Relaxed surfaces of NbGaRu2 (Fm-3m)

Miller indices refer to the conventional cell with roughly a = 6.2 Å. A slab's termination, or an adsorbate's site, needn't be the most stable one. Unless it was free, the lattice is the bulk crystal's, which may come from another functional.

A (110) slab (4 Ga, 4 Nb and 8 Ru atoms), relaxed in r2SCAN:
16
Lattice="4.3535 0 0 0 6.1568 0 0 0 21.3102" pbc="T T F"
Ga 0 3.078 7.213
Nb 0 0 7.425
Ru 2.177 1.597 7.518
Ru 2.177 4.56 7.518
Ru 0 1.53 9.538
Ru 0 4.627 9.538
Ga 2.177 0 9.564
Nb 2.177 3.078 9.57
Nb 0 0 11.74
Ga 0 3.078 11.746
Ru 2.177 1.549 11.773
Ru 2.177 4.608 11.773
Ru 0 1.481 13.792
Ru 0 4.675 13.792
Nb 2.177 3.078 13.885
Ga 2.177 0 14.097

A (110) slab with CO added as an adsorbate (1 C, 8 Ga, 8 Nb, 1 O and 16 Ru atoms), relaxed in r2SCAN with the first 16 atoms held:
34
Lattice="4.3535 6.1568 0 -4.3535 6.1568 0 0 0 21.3102" pbc="T T F"
Ga 0 3.078 5.963
Ga 0 9.235 5.963
Nb 0 0 6.175
Nb 0 6.157 6.175
Ru -2.177 4.56 6.268
Ru 2.177 4.56 6.268
Ru -2.177 7.754 6.268
Ru 2.177 7.754 6.268
Ru 0 1.53 8.288
Nb -2.177 3.078 8.32
Nb 2.177 3.078 8.32
Ru 0 4.627 8.288
Ga -2.177 6.157 8.314
Ga 2.177 6.157 8.314
Ru 0 7.686 8.288
Ru 0 10.784 8.288
Ga 0.002 3.067 10.511
Ru -2.14 4.612 10.534
Ru 2.145 4.612 10.535
Nb -4.351 6.158 10.491
Nb 0.002 6.172 10.481
Ru -2.171 7.708 10.527
Ru 2.176 7.708 10.527
Ga 0.002 9.234 10.488
Ru 0.003 1.42 12.542
Ru 0.004 10.794 12.52
Ru 0.004 7.613 12.552
Nb -2.146 9.218 12.637
Nb 2.154 9.217 12.636
Ru 0.005 4.549 12.74
Ga -2.172 6.122 12.804
Ga 2.18 6.122 12.805
C 0.001 4.385 14.604
O -0.001 4.302 15.757

A (110) slab (8 Ga, 8 Nb and 16 Ru atoms), relaxed in HSE06+D4 with the first 16 atoms held:
32
Lattice="4.3535 6.1568 0 -4.3535 6.1568 0 0 0 21.3102" pbc="T T F"
Ga 0 3.078 5.963
Ga 0 9.235 5.963
Nb 0 0 6.175
Nb 0 6.157 6.175
Ru -2.177 4.56 6.268
Ru 2.177 4.56 6.268
Ru -2.177 7.754 6.268
Ru 2.177 7.754 6.268
Ru 0 1.53 8.288
Nb -2.177 3.078 8.32
Nb 2.177 3.078 8.32
Ru 0 4.627 8.288
Ga -2.177 6.157 8.314
Ga 2.177 6.157 8.314
Ru 0 7.686 8.288
Ru 0 10.784 8.288
Ga 0 3.078 10.446
Ga 0 9.235 10.446
Nb 0 0 10.468
Ru -2.177 4.611 10.477
Ru 2.177 4.611 10.477
Nb 0 6.157 10.468
Ru -2.177 7.703 10.477
Ru 2.177 7.703 10.477
Ru 0 1.506 12.474
Ru 0 4.651 12.474
Ru 0 7.663 12.474
Ru 0 10.807 12.474
Nb -2.177 3.078 12.555
Nb 2.177 3.078 12.555
Ga -2.177 6.157 12.751
Ga 2.177 6.157 12.751

A (110) slab with CO added as an adsorbate (1 C, 8 Ga, 8 Nb, 1 O and 16 Ru atoms), relaxed in HSE06+D4 with the first 16 atoms held:
34
Lattice="4.3535 6.1568 0 -4.3535 6.1568 0 0 0 21.3102" pbc="T T F"
Ga 0 3.078 5.963
Ga 0 9.235 5.963
Nb 0 0 6.175
Nb 0 6.157 6.175
Ru -2.177 4.56 6.268
Ru 2.177 4.56 6.268
Ru -2.177 7.754 6.268
Ru 2.177 7.754 6.268
Ru 0 1.53 8.288
Nb -2.177 3.078 8.32
Nb 2.177 3.078 8.32
Ru 0 4.627 8.288
Ga -2.177 6.157 8.314
Ga 2.177 6.157 8.314
Ru 0 7.686 8.288
Ru 0 10.784 8.288
Ga 0 9.232 10.442
Ga 0 3.063 10.457
Ru -2.148 4.615 10.478
Ru 2.148 4.615 10.478
Nb 0 6.171 10.455
Ru -2.172 7.703 10.483
Ru 2.172 7.703 10.483
Nb 0 12.312 10.468
Ru 0 1.437 12.48
Ru 0 7.632 12.491
Nb -2.154 9.23 12.549
Nb 2.153 9.229 12.548
Ru 0 10.778 12.457
Ru 0 4.535 12.627
Ga -2.175 6.116 12.72
Ga 2.175 6.116 12.72
C -0.001 4.372 14.487
O -0.002 4.296 15.634
